Relaxed structures from a DFT study of the gas-phase protolysis IrCl(CO)3 + HCOOH → Ir(HCOO)(CO)3 + HCl

They can include metastable forms and fragments. Learned potentials proposed many of the starting structures.

A free molecule (4 C, 1 H, 1 Ir and 5 O atoms, singlet), relaxed in ωB97X-D3(BJ):
11
pbc="F F F"
Ir 0.102 0.503 0.384
C 1.352 1.586 1.231
O 2.124 2.251 1.75
C -1.37 1.524 1.13
O -2.229 2.119 1.565
C 1.597 -0.555 -0.389
O 2.591 -0.995 -0.704
O -1.343 -0.627 -0.504
C -1.022 -1.636 -1.262
H -1.91 -2.156 -1.677
O 0.107 -2.016 -1.523

The reactants' complex (4 C, 1 Cl, 2 H, 1 Ir and 5 O atoms, singlet), relaxed in ωB97X-D3(BJ):
13
pbc="F F F"
Ir 0.589 1.122 0.527
C 1.351 0.689 2.17
O 1.811 0.417 3.179
C 1.929 0.054 -0.459
O 2.724 -0.492 -1.045
C -0.688 2.321 1.348
O -1.431 3.048 1.796
Cl -0.398 1.626 -1.545
O 0.063 -1.983 -0.708
C -1.078 -2.141 -1.069
H -1.607 -3.114 -1.02
O -1.873 -1.204 -1.572
H -1.391 -0.344 -1.603
